Relaxed structures from a DFT study of a Si dangling bond (backed by three Si) near the interface of HfO2/SiO2 on Si(001)

They can include metastable forms and reference structures, such as a clean host or a free molecule. Learned potentials proposed many of the starting structures, and made any amorphous part.

A reaction's end (H5Hf33O130Si122, net moment 1 μB), relaxed in r2SCAN:
290
Lattice="10.8885 0 0 0 10.8885 0 1.0762 -0.3654 37.9438" pbc="T T T"
O 2.848 2.749 0.129
O 8.223 8.225 0.159
Si 9.453 9.282 0.244
Si 4.035 3.866 0.266
Si 1.598 1.737 0.404
Si 1.995 7.056 0.369
Si 4.1 9.396 0.409
H 9.53 5.803 0.492
Si 7.18 7.018 0.469
Si 7.463 1.718 0.559
Si 9.151 3.428 0.577
Si 0.229 8.155 1.535
Si 2.836 0.069 1.602
Si 5.679 2.791 1.629
Si 8.473 5.469 1.625
Si 8.486 0.003 1.731
Si 3.029 5.471 1.707
Si 5.616 8.201 1.745
Si 0.102 2.75 1.849
Si 4.274 1.401 2.968
Si 9.791 6.841 3.035
Si 1.532 9.545 2.979
Si 6.99 4.125 3.081
Si 1.553 4.172 3.054
Si 4.338 6.807 3.123
Si 7.029 9.565 3.054
Si 9.787 1.291 3.195
Si 5.633 0.044 4.373
Si 8.366 2.729 4.416
Si 2.927 2.755 4.364
Si 0.223 5.507 4.441
Si 2.913 8.202 4.375
Si 8.399 8.182 4.397
Si 5.687 5.473 4.485
Si 0.267 10.841 4.49
Si 1.611 1.385 5.782
Si 6.989 1.387 5.762
Si 4.276 4.096 5.77
Si 9.741 4.106 5.769
Si 7.058 6.839 5.807
Si 1.579 6.861 5.781
Si 9.743 9.515 5.803
Si 4.288 9.557 5.753
Si 8.368 0.022 7.107
Si 0.22 2.741 7.127
Si 5.644 2.744 7.125
Si 2.933 5.485 7.118
Si 5.662 8.202 7.131
Si 2.956 0.03 7.154
Si 8.398 5.458 7.163
Si 0.212 8.169 7.164
Si 4.322 1.393 8.515
Si 9.723 1.378 8.476
Si 1.577 4.129 8.479
Si 7.003 4.092 8.495
Si 4.3 6.823 8.492
Si 9.749 6.818 8.537
Si 1.575 9.541 8.498
Si 7.034 9.562 8.494
Si 11.061 -0.008 9.829
Si 2.962 2.797 9.831
Si 5.699 0.037 9.863
Si 8.351 2.72 9.853
Si 5.655 5.459 9.861
Si 11.109 5.453 9.879
Si 2.955 8.192 9.858
Si 8.372 8.191 9.874
Si 1.569 1.394 11.072
Si 9.691 4.097 11.194
Si 1.589 6.831 11.219
Si 6.995 6.83 11.224
Si 4.359 9.549 11.198
Si 7.031 1.369 11.287
Si 4.322 4.117 11.273
Si 9.71 9.549 11.268
Si 2.972 0.098 12.404
Si 11.066 2.667 12.434
Si 2.969 5.525 12.608
Si 8.347 5.474 12.578
Si 5.684 8.194 12.634
Si 11.113 8.184 12.582
Si 8.333 -0.028 12.7
Si 5.681 2.739 12.66
Si 1.532 4.052 13.716
Si 1.673 9.619 13.75
Si 4.283 1.323 13.938
Si 9.79 1.336 13.93
Si 9.738 6.827 13.94
Si 7.019 4.132 14.031
Si 4.257 6.929 14.051
Si 7.005 9.494 14.162
Si 2.626 2.527 15.072
Si 10.942 5.193 15.081
Si 0.561 0.193 15.17
Si 8.732 2.978 15.193
Si 3.281 8.782 15.228
Si 5.096 10.411 15.249
Si 5.853 5.775 15.316
Si 8.242 7.857 15.468
O 1.571 1.399 15.619
O 9.848 4.093 15.687
O 7.061 6.776 15.774
H 0.846 5.819 16.163
O 3.054 3.346 16.41
O 8.177 2.197 16.518
H 5.37 -0.044 16.65
O 11.198 10.254 16.569
O 5.11 5.417 16.723
O 2.487 8.656 16.692
O 8.91 8.112 16.956
Si 1.283 9.368 17.542
O 6.465 3.553 17.893
Si 7.853 2.726 18.014
Si 2.585 3.395 17.959
O 10.026 5.925 17.989
O 1.06 3.987 18.079
Si 5.308 4.657 18.127
Si 9.784 7.515 18.198
O 11.223 8.255 18.233
O 9.215 3.485 18.507
O 2.677 1.91 18.567
O 3.819 4.225 18.641
Si 10.494 4.507 18.648
O 1.965 10.271 18.698
O 7.445 1.51 18.972
O 5.946 5.581 19.296
Si 2.068 0.774 19.526
O 9 7.75 19.63
O 0.566 1.292 19.891
O 6.665 10.08 19.985
O 10.719 4.76 20.219
Si 7.532 0.554 20.258
O 9.129 0.267 20.439
Si 6.384 5.195 20.81
O 2.934 0.596 20.874
Si 10.39 1.044 21.056
O 7.827 4.538 21.083
Si 9.194 8 21.225
Hf 5.996 8.809 21.315
O 5.28 4.162 21.438
O 6.38 6.669 21.512
O 10.364 8.962 21.586
O 7.077 1.218 21.65
O 3.25 5.765 21.663
Hf 9.716 4.475 21.829
O 10.029 2.428 21.9
O 4.144 8.238 21.882
O 9.318 6.59 22.079
O 7.854 8.58 22.055
O 2.846 3.151 22.17
Si 3.885 4.373 22.194
O 1.546 7.703 22.151
O 11.043 0.29 22.336
Si 3.01 7.192 22.37
O 5.388 10.286 22.577
Hf 3.146 1.042 22.788
O 11.29 4.822 23.146
Hf 0.69 9.241 23.125
Hf 7.579 6.644 23.334
O 2.581 9.963 23.287
Hf 6.575 0.856 23.537
O 4.899 1.966 23.584
O 1.588 1.819 23.736
O 6.467 5.016 23.819
O 3.836 4.608 23.851
O 8.857 4.872 23.95
Hf 10.432 1.546 23.958
O 8.406 1.989 24.006
O 3.343 7.214 24.046
O 5.877 7.623 24.04
Hf 4.434 9.201 24.126
Hf 1.843 3.834 24.174
Hf 10.426 6.038 24.735
O 11.459 7.833 24.659
O 10.631 10.607 24.732
O 8.727 7.458 24.789
O 6.218 10.153 24.89
Hf 7.5 3.613 25.011
Hf 5.037 5.93 24.985
O 3.714 0.341 25.056
O 10.995 3.079 25.258
O 6.577 1.677 25.546
O 1.376 5.485 25.467
Hf 4.538 2.204 25.722
O 2.713 3.015 25.899
O 5.584 4.017 25.929
Hf 2.153 7.321 26.009
O 3.712 8.777 26.029
O 6.696 6.276 26.323
O 3.756 6.027 26.507
O 8.6 9.772 26.523
O 9.786 5.997 26.609
Hf 6.816 -0.242 26.756
O 1.452 0.779 26.848
Hf 8.295 7.588 26.785
Hf 10.518 10.424 26.788
O 7.992 3.76 26.904
O 1.276 9.122 26.867
Hf 3.016 10.477 26.903
O 9.92 1.456 27.031
Hf 0.934 2.718 27.157
O 4.687 0.892 27.351
O 6.489 8.819 27.553
Hf 6.505 4.917 27.891
O 9.968 7.945 28.022
O 1.94 6.905 28.069
O 7.261 1.134 28.19
O 10.384 3.915 28.203
O 2.235 3.791 28.319
Hf 8.871 2.496 28.376
O 4.9 3.669 28.45
Hf 3.373 5.471 28.493
O 8.019 6.171 28.548
Hf 9.951 5.855 28.752
O 5.218 6.389 28.845
O 2.767 9.722 28.863
O 10.615 10.335 28.871
Hf 0.83 8.513 28.975
Hf 5.591 1.879 29.202
O 0.917 1.869 29.346
O 7.294 3.472 29.4
Hf 5.757 8.33 29.384
O 5.402 10.488 29.657
O 3.72 1.51 29.894
O 11.066 6.937 30.112
Hf 2.347 2.971 30.203
O 9.271 1.881 30.27
O 2.896 5.113 30.379
O 7.373 8.198 30.359
Hf 3.599 10.365 30.518
Hf 10.893 0.491 30.582
O 9.534 4.663 30.747
O 4.397 8.472 30.884
O 0.918 9.363 30.882
O 5.846 2.5 31.233
Hf 7.922 3.247 31.39
O 1.937 0.86 31.602
O 1.048 3.687 31.661
Si 7.705 8.406 31.927
Si 10.57 4.503 31.969
O 3.498 3.382 32.067
O 7.064 4.931 32.063
Hf 11.16 7.869 32.136
O 9.168 7.849 32.192
O 9.874 0.093 32.272
O 2.39 7.212 32.257
O 7.454 9.957 32.287
Si 4.826 2.598 32.507
Hf 2.509 5.185 32.461
O 7.804 1.711 32.626
O 11.23 5.816 32.627
O 3.202 9.837 32.693
O 6.498 7.593 32.75
Si 8.398 0.246 32.909
O 4.252 1.115 32.879
O 4.721 5.946 32.937
Si 2.738 0.474 32.989
Hf 4.052 7.954 32.953
O 9.748 3.598 33.076
Si 6.371 5.939 33.083
O 5.438 3.314 33.839
O 11.193 8.725 33.923
O 1.918 0.774 34.312
O 2.444 5.199 34.422
O 8.241 0.049 34.53
O 7.187 5.832 34.493
Si 9.97 3.429 34.736
O 3.418 7.62 34.813
O 11.505 2.884 35.057
O 9.264 7.457 35.23
O 3.481 2.538 35.32
O 8.79 2.479 35.266
O 9.616 4.895 35.308
Si 1.95 1.956 35.434
Si 5.107 2.797 35.366
Si 2.445 6.456 35.438
Si 10.756 8.139 35.353
O 6.189 1.567 35.516
Si 8.476 6.061 35.469
Si 7.797 1.218 35.551
O 11.824 6.981 35.718
O 5.434 3.809 36.605
O 10.818 9.225 36.593
O 1.86 1.268 36.901
O 2.868 5.895 36.906
O 8.12 0.72 37.046
O 7.833 6.025 36.961
H 5.829 9.589 37.139
H 10.695 3.433 37.174
O 4.082 7.903 37.884

A reaction's end (H5Hf33O130Si122, net moment 1 μB), relaxed in r2SCAN:
290
Lattice="10.8885 0 0 0 10.8885 0 1.0762 -0.3654 37.9438" pbc="T T T"
O 2.922 2.676 0.087
O 8.327 8.109 0.186
Si 9.472 9.264 0.246
Si 4.05 3.848 0.265
Si 1.617 1.744 0.389
Si 2.013 7.036 0.368
Si 4.101 9.397 0.413
Si 7.196 6.981 0.481
Si 7.43 1.737 0.551
Si 9.027 3.531 0.559
H 0.388 4.198 0.775
Si 0.249 8.14 1.527
Si 2.813 0.053 1.611
Si 8.504 0.026 1.694
Si 5.654 2.769 1.664
Si 0.174 2.944 1.722
Si 3.045 5.452 1.714
Si 5.645 8.217 1.734
Si 8.286 5.375 1.78
Si 4.261 1.366 2.986
Si 9.798 6.772 2.972
Si 1.524 9.53 2.99
Si 7.064 9.575 3.041
Si 9.8 1.371 3.127
Si 1.634 4.153 3.128
Si 4.355 6.814 3.11
Si 6.916 4.103 3.155
Si 0.256 -0.008 4.449
Si 5.648 0.025 4.374
Si 2.96 2.723 4.423
Si 8.361 2.725 4.422
Si 0.235 5.49 4.436
Si 2.919 8.195 4.374
Si 8.425 8.155 4.354
Si 5.647 5.478 4.528
Si 1.609 1.366 5.797
Si 7 1.369 5.767
Si 4.276 4.09 5.818
Si 9.749 4.096 5.769
Si 7.072 6.838 5.797
Si 1.58 6.855 5.778
Si 4.298 9.542 5.754
Si 9.748 9.518 5.765
Si 8.373 0 7.102
Si 0.222 2.731 7.133
Si 5.664 2.736 7.139
Si 2.918 5.478 7.136
Si 0.218 8.18 7.148
Si 5.674 8.192 7.131
Si 2.963 0.013 7.157
Si 8.407 5.454 7.159
Si 4.328 1.384 8.516
Si 9.725 1.361 8.475
Si 1.571 4.119 8.491
Si 7.02 4.087 8.502
Si 4.306 6.812 8.492
Si 9.757 6.821 8.526
Si 1.584 9.53 8.501
Si 7.038 9.551 8.498
Si 11.069 -0.017 9.83
Si 2.967 2.788 9.834
Si 5.704 0.029 9.865
Si 8.361 2.709 9.856
Si 5.661 5.449 9.862
Si 11.107 5.452 9.88
Si 2.962 8.181 9.86
Si 8.378 8.183 9.874
Si 1.574 1.385 11.075
Si 9.696 4.09 11.197
Si 1.595 6.823 11.221
Si 7.001 6.821 11.224
Si 4.364 9.541 11.199
Si 7.036 1.361 11.289
Si 4.328 4.108 11.274
Si 9.717 9.54 11.269
Si 2.978 0.09 12.407
Si 11.073 2.662 12.435
Si 2.975 5.516 12.609
Si 8.35 5.465 12.58
Si 5.69 8.187 12.634
Si 11.12 8.176 12.583
Si 8.339 -0.036 12.7
Si 5.687 2.731 12.663
Si 1.539 4.044 13.718
Si 1.678 9.611 13.752
Si 4.289 1.315 13.94
Si 9.796 1.33 13.931
Si 9.743 6.818 13.94
Si 7.022 4.124 14.035
Si 4.262 6.923 14.051
Si 7.01 9.486 14.162
Si 2.631 2.52 15.075
Si 10.948 5.185 15.082
Si 0.566 0.187 15.171
Si 8.738 2.971 15.195
Si 3.286 8.776 15.23
Si 5.856 5.769 15.317
Si 5.102 10.403 15.251
Si 8.248 7.85 15.467
O 1.576 1.392 15.621
O 9.855 4.085 15.688
O 7.067 6.767 15.775
H 0.851 5.812 16.164
O 3.058 3.34 16.412
O 8.183 2.19 16.521
O 11.202 10.248 16.57
H 5.378 -0.052 16.651
O 5.109 5.416 16.723
O 2.493 8.652 16.695
O 8.915 8.108 16.955
Si 1.287 9.364 17.544
O 6.472 3.557 17.887
Si 7.856 2.725 18.014
Si 2.589 3.391 17.96
O 10.029 5.921 17.987
O 1.064 3.984 18.082
Si 5.31 4.656 18.125
Si 9.788 7.511 18.198
O 11.227 8.249 18.235
O 9.219 3.481 18.509
O 2.68 1.905 18.569
O 3.824 4.22 18.642
Si 10.498 4.505 18.648
O 1.967 10.267 18.701
O 7.441 1.514 18.974
O 5.947 5.58 19.295
Si 2.068 0.771 19.527
O 9.003 7.748 19.628
O 0.566 1.291 19.89
O 6.664 10.082 19.985
O 10.722 4.761 20.219
Si 7.53 0.556 20.258
O 9.127 0.27 20.437
Si 6.383 5.197 20.81
O 2.933 0.595 20.877
Si 10.389 1.046 21.055
O 7.827 4.541 21.084
Si 9.194 8.002 21.223
Hf 5.994 8.812 21.315
O 5.279 4.165 21.439
O 6.378 6.672 21.51
O 10.364 8.966 21.583
O 7.076 1.22 21.651
O 3.249 5.768 21.663
Hf 9.716 4.477 21.828
O 10.028 2.43 21.898
O 4.141 8.242 21.879
O 9.319 6.592 22.078
O 7.854 8.582 22.053
O 2.845 3.154 22.169
Si 3.884 4.376 22.193
O 1.544 7.706 22.15
O 11.041 0.292 22.336
Si 3.008 7.196 22.369
O 5.387 10.289 22.577
Hf 3.144 1.046 22.79
O 11.288 4.826 23.146
Hf 0.688 9.244 23.123
Hf 7.579 6.648 23.332
O 2.579 9.966 23.287
Hf 6.573 0.86 23.538
O 4.898 1.97 23.584
O 1.584 1.824 23.735
O 6.465 5.021 23.818
O 3.835 4.612 23.851
O 8.855 4.876 23.949
Hf 10.429 1.55 23.957
O 8.403 1.994 24.006
O 3.341 7.219 24.044
O 5.875 7.628 24.037
Hf 4.432 9.205 24.126
Hf 1.84 3.839 24.174
Hf 10.424 6.043 24.734
O 11.456 7.838 24.658
O 10.627 10.611 24.731
O 8.725 7.463 24.787
O 6.214 10.158 24.892
Hf 7.498 3.618 25.01
Hf 5.035 5.936 24.982
O 3.71 0.348 25.055
O 10.992 3.084 25.257
O 6.576 1.682 25.546
O 1.374 5.49 25.466
Hf 4.536 2.21 25.721
O 2.711 3.02 25.898
O 5.582 4.022 25.927
Hf 2.15 7.327 26.008
O 3.709 8.783 26.028
O 6.693 6.282 26.321
O 3.753 6.033 26.505
O 8.596 9.778 26.522
O 9.784 6.004 26.608
Hf 6.812 -0.236 26.757
O 1.447 0.785 26.845
Hf 8.291 7.595 26.783
Hf 10.514 10.43 26.787
O 7.989 3.766 26.903
O 1.273 9.129 26.865
Hf 3.012 10.484 26.901
O 9.916 1.462 27.03
Hf 0.93 2.724 27.156
O 4.683 0.898 27.35
O 6.486 8.825 27.554
Hf 6.501 4.923 27.888
O 9.965 7.952 28.019
O 1.937 6.912 28.068
O 7.258 1.142 28.19
O 10.381 3.922 28.202
O 2.232 3.797 28.316
Hf 8.868 2.503 28.376
O 4.896 3.676 28.448
Hf 3.37 5.478 28.49
O 8.016 6.179 28.545
Hf 9.947 5.862 28.749
O 5.214 6.395 28.844
O 2.763 9.729 28.862
O 10.611 10.342 28.87
Hf 0.826 8.52 28.974
Hf 5.588 1.888 29.201
O 0.912 1.875 29.343
O 7.29 3.479 29.4
Hf 5.752 8.335 29.383
O 5.399 10.495 29.656
O 3.717 1.517 29.891
O 11.061 6.943 30.111
Hf 2.343 2.978 30.199
O 9.267 1.887 30.27
O 2.891 5.121 30.376
O 7.367 8.201 30.359
Hf 3.595 10.373 30.516
Hf 10.888 0.497 30.581
O 9.527 4.67 30.743
O 4.391 8.48 30.883
O 0.911 9.369 30.881
O 5.84 2.513 31.232
Hf 7.917 3.254 31.39
O 1.934 0.868 31.597
O 1.043 3.694 31.655
Si 7.697 8.41 31.927
Si 10.564 4.507 31.963
O 3.491 3.391 32.063
O 7.062 4.938 32.071
Hf 11.152 7.874 32.133
O 9.16 7.854 32.194
O 9.868 0.098 32.271
O 2.381 7.221 32.252
O 7.447 9.962 32.284
Si 4.82 2.61 32.507
Hf 2.501 5.193 32.456
O 7.795 1.715 32.622
O 11.222 5.821 32.623
O 3.198 9.848 32.692
O 6.489 7.6 32.751
Si 8.391 0.251 32.906
O 4.249 1.127 32.878
O 4.711 5.954 32.934
Si 2.735 0.486 32.986
Hf 4.042 7.962 32.951
O 9.745 3.592 33.066
Si 6.36 5.947 33.086
O 5.428 3.331 33.837
O 11.187 8.719 33.926
O 1.911 0.793 34.304
O 2.431 5.208 34.417
O 8.233 0.056 34.527
O 7.165 5.845 34.503
Si 9.959 3.432 34.729
O 3.403 7.629 34.81
O 11.49 2.89 35.069
O 9.248 7.463 35.234
O 8.775 2.488 35.261
O 3.469 2.564 35.315
O 9.605 4.906 35.278
Si 1.943 1.968 35.433
Si 5.097 2.81 35.364
Si 2.436 6.461 35.437
Si 10.745 8.135 35.355
Si 7.778 1.227 35.542
O 6.17 1.571 35.495
Si 8.464 6.063 35.466
O 11.814 6.98 35.73
O 5.446 3.815 36.605
O 10.799 9.223 36.593
O 1.867 1.265 36.892
O 2.876 5.895 36.897
O 8.082 0.734 37.042
O 7.844 6.007 36.968
H 5.815 9.603 37.14
H 10.582 3.558 37.166
O 4.11 7.878 37.892

A reaction's end (H5Hf33O130Si122, net moment 1 μB), relaxed in r2SCAN:
290
Lattice="10.8885 0 0 0 10.8885 0 1.0762 -0.3654 37.9438" pbc="T T T"
O 2.854 2.722 0.132
O 8.326 8.096 0.186
Si 4.035 3.844 0.281
Si 9.469 9.251 0.255
Si 1.605 1.71 0.411
Si 2.036 7.064 0.355
Si 4.128 9.406 0.429
Si 7.193 6.97 0.487
Si 7.46 1.729 0.578
Si 9.091 3.487 0.632
Si 0.256 8.134 1.527
Si 2.829 0.045 1.625
Si 5.653 2.758 1.655
Si 3.029 5.459 1.703
Si 5.637 8.19 1.749
Si 8.48 10.87 1.714
Si 0.09 2.763 1.806
Si 8.286 5.353 1.774
Si 4.259 1.37 2.988
Si 1.547 4.153 3.044
Si 9.779 6.771 2.97
Si 1.524 9.518 2.995
Si 6.915 4.082 3.149
Si 4.337 6.795 3.122
Si 7.035 9.554 3.057
Si 9.776 1.294 3.166
Si 5.627 0.017 4.385
Si 2.91 2.734 4.369
Si 8.344 2.695 4.427
Si 0.205 5.477 4.426
Si 8.404 8.141 4.362
Si 2.907 8.179 4.381
Si 5.634 5.455 4.527
Si 0.247 10.831 4.478
Si 1.594 1.362 5.781
Si 6.98 1.355 5.778
Si 4.238 4.072 5.796
Si 9.727 4.079 5.765
Si 1.56 6.833 5.773
Si 7.052 6.819 5.798
Si 4.28 9.531 5.76
Si 9.73 9.486 5.784
Si 8.357 -0.017 7.108
Si 0.205 2.718 7.127
Si 5.629 2.721 7.13
Si 2.901 5.463 7.131
Si 5.658 8.178 7.132
Si 2.944 0.009 7.153
Si 8.388 5.436 7.158
Si 11.089 8.15 7.156
Si 9.71 1.349 8.472
Si 4.308 1.371 8.518
Si 1.554 4.105 8.489
Si 6.992 4.072 8.494
Si 4.288 6.799 8.489
Si 9.738 6.798 8.532
Si 1.564 9.519 8.495
Si 7.022 9.536 8.501
Si 11.051 -0.03 9.828
Si 8.34 2.696 9.849
Si 2.949 2.776 9.835
Si 5.687 0.016 9.865
Si 5.643 5.437 9.86
Si 11.091 5.435 9.883
Si 2.945 8.172 9.854
Si 8.362 8.168 9.876
Si 1.557 1.371 11.073
Si 9.676 4.075 11.195
Si 1.579 6.813 11.218
Si 6.983 6.807 11.224
Si 4.347 9.529 11.198
Si 7.02 1.35 11.287
Si 4.311 4.096 11.273
Si 9.701 9.528 11.267
Si 2.961 0.078 12.406
Si 11.055 2.648 12.433
Si 2.96 5.508 12.606
Si 8.334 5.453 12.579
Si 5.674 8.175 12.633
Si 11.105 8.167 12.582
Si 8.324 -0.046 12.698
Si 5.672 2.721 12.661
Si 1.524 4.034 13.712
Si 1.663 9.601 13.754
Si 4.274 1.305 13.937
Si 9.781 1.318 13.931
Si 9.728 6.808 13.937
Si 7.007 4.113 14.035
Si 4.247 6.913 14.051
Si 6.996 9.476 14.16
Si 2.619 2.513 15.071
Si 10.935 5.176 15.077
Si 0.553 0.18 15.172
Si 8.725 2.962 15.193
Si 3.273 8.767 15.23
Si 5.089 10.394 15.248
Si 5.844 5.761 15.316
Si 8.236 7.841 15.465
O 1.563 1.387 15.62
O 9.841 4.077 15.685
O 7.056 6.758 15.773
H 0.84 5.803 16.158
O 3.05 3.336 16.406
O 8.175 2.184 16.522
H 5.364 -0.061 16.649
O 11.193 10.245 16.574
O 5.099 5.413 16.724
O 2.485 8.648 16.698
O 8.906 8.1 16.952
Si 1.279 9.36 17.546
O 6.473 3.561 17.887
Si 7.854 2.724 18.013
Si 2.586 3.385 17.955
O 10.023 5.916 17.986
O 1.062 3.98 18.079
Si 5.306 4.655 18.126
Si 9.78 7.506 18.195
O 11.22 8.245 18.235
O 9.219 3.476 18.509
O 2.677 1.898 18.561
O 3.821 4.212 18.641
Si 10.496 4.501 18.646
O 1.959 10.262 18.706
O 7.434 1.515 18.975
O 5.94 5.581 19.296
Si 2.067 0.769 19.525
O 8.998 7.746 19.627
O 0.567 1.296 19.89
O 6.667 10.083 19.984
O 10.722 4.76 20.216
Si 7.531 0.557 20.257
O 9.129 0.274 20.433
Si 6.385 5.2 20.809
O 2.933 0.598 20.875
Si 10.389 1.05 21.053
O 7.83 4.545 21.081
Si 9.197 8.004 21.221
Hf 5.998 8.814 21.315
O 5.284 4.167 21.441
O 6.382 6.674 21.509
O 7.08 1.223 21.65
O 10.368 8.968 21.577
O 3.254 5.772 21.663
Hf 9.718 4.481 21.826
O 10.03 2.434 21.898
O 4.145 8.247 21.88
O 9.323 6.596 22.078
O 1.547 7.709 22.149
O 7.858 8.585 22.053
O 2.848 3.159 22.17
Si 3.888 4.38 22.195
O 11.04 0.295 22.335
Si 3.012 7.199 22.369
O 5.39 10.294 22.575
Hf 3.147 1.05 22.787
O 11.291 4.83 23.145
Hf 0.69 9.248 23.12
Hf 7.583 6.653 23.331
O 2.581 9.97 23.286
Hf 6.577 0.866 23.535
O 4.902 1.976 23.58
O 1.588 1.828 23.734
O 6.47 5.025 23.819
O 3.84 4.616 23.852
Hf 10.433 1.556 23.956
O 8.408 1.999 24.006
O 8.86 4.881 23.95
O 3.345 7.223 24.044
O 5.88 7.633 24.036
Hf 4.436 9.21 24.123
Hf 1.844 3.843 24.173
Hf 10.429 6.047 24.733
O 11.46 7.843 24.657
O 10.632 10.617 24.731
O 8.729 7.467 24.788
O 6.219 10.163 24.889
Hf 7.503 3.623 25.011
Hf 5.04 5.941 24.983
O 3.715 0.353 25.05
O 10.997 3.09 25.257
O 6.58 1.688 25.544
O 1.379 5.496 25.466
Hf 4.54 2.218 25.716
O 2.715 3.026 25.898
O 5.587 4.028 25.93
Hf 2.155 7.334 26.006
O 3.714 8.789 26.026
O 6.7 6.29 26.324
O 3.758 6.041 26.504
O 8.603 9.784 26.521
O 9.791 6.011 26.61
Hf 6.82 -0.226 26.752
O 1.453 0.793 26.846
Hf 8.299 7.601 26.782
Hf 10.521 10.438 26.785
O 7.994 3.774 26.904
O 1.278 9.136 26.863
Hf 3.019 10.492 26.897
O 9.922 1.47 27.029
Hf 0.937 2.732 27.157
O 4.687 0.909 27.346
O 6.491 8.836 27.549
Hf 6.509 4.932 27.892
O 9.972 7.958 28.021
O 1.943 6.92 28.065
O 7.262 1.15 28.187
O 10.385 3.931 28.208
O 2.238 3.808 28.316
Hf 8.873 2.509 28.374
O 4.904 3.69 28.457
Hf 3.379 5.488 28.488
O 8.024 6.185 28.552
Hf 9.956 5.871 28.752
O 5.223 6.41 28.844
O 2.77 9.739 28.857
O 10.619 10.349 28.869
Hf 0.835 8.528 28.972
Hf 5.595 1.894 29.204
O 0.919 1.888 29.345
O 7.299 3.487 29.402
Hf 5.763 8.352 29.378
O 5.404 10.512 29.655
O 3.721 1.531 29.889
O 11.07 6.953 30.112
Hf 2.35 2.992 30.201
O 9.272 1.89 30.267
O 2.894 5.137 30.372
O 7.38 8.229 30.355
Hf 3.595 10.389 30.512
Hf 10.896 0.507 30.578
O 9.545 4.665 30.775
O 4.401 8.498 30.874
O 0.928 9.38 30.878
O 5.856 2.506 31.239
Hf 7.931 3.26 31.389
O 1.941 0.88 31.593
O 1.064 3.704 31.673
Si 7.717 8.428 31.923
Si 10.585 4.514 31.996
O 3.517 3.409 32.053
O 7.072 4.941 32.066
Hf 11.17 7.887 32.134
O 9.177 7.865 32.184
O 9.886 0.11 32.273
O 2.402 7.238 32.256
O 7.466 9.976 32.294
Si 4.833 2.617 32.511
Hf 2.526 5.21 32.453
O 7.823 1.732 32.634
O 11.246 5.838 32.633
O 6.509 7.611 32.744
O 3.204 9.862 32.689
Si 8.413 0.265 32.918
O 4.248 1.14 32.885
O 4.733 5.968 32.923
Hf 4.075 7.982 32.932
Si 2.735 0.499 32.986
O 9.79 3.61 33.12
Si 6.382 5.957 33.081
O 5.435 3.328 33.85
O 11.182 8.759 33.916
O 1.896 0.818 34.293
O 2.476 5.228 34.413
O 8.257 0.067 34.538
O 7.201 5.849 34.489
Si 9.981 3.44 34.782
O 3.467 7.66 34.798
O 11.499 2.899 35.175
O 9.283 7.456 35.235
O 3.479 2.544 35.336
O 8.781 2.499 35.279
Si 10.766 8.159 35.346
Si 5.107 2.798 35.375
O 9.624 4.905 35.352
Si 2.498 6.494 35.415
O 6.187 1.565 35.509
Si 1.953 1.953 35.463
Si 8.48 6.069 35.48
Si 7.798 1.232 35.561
O 11.876 7.029 35.682
O 5.442 3.797 36.622
O 10.803 9.221 36.604
O 1.893 1.205 36.9
O 2.934 5.93 36.874
O 7.822 6.031 36.965
O 8.117 0.744 37.059
H 11.355 5.671 37.245
H 5.86 9.625 37.172
H 11.313 5.208 37.826
O 4.123 7.912 37.885
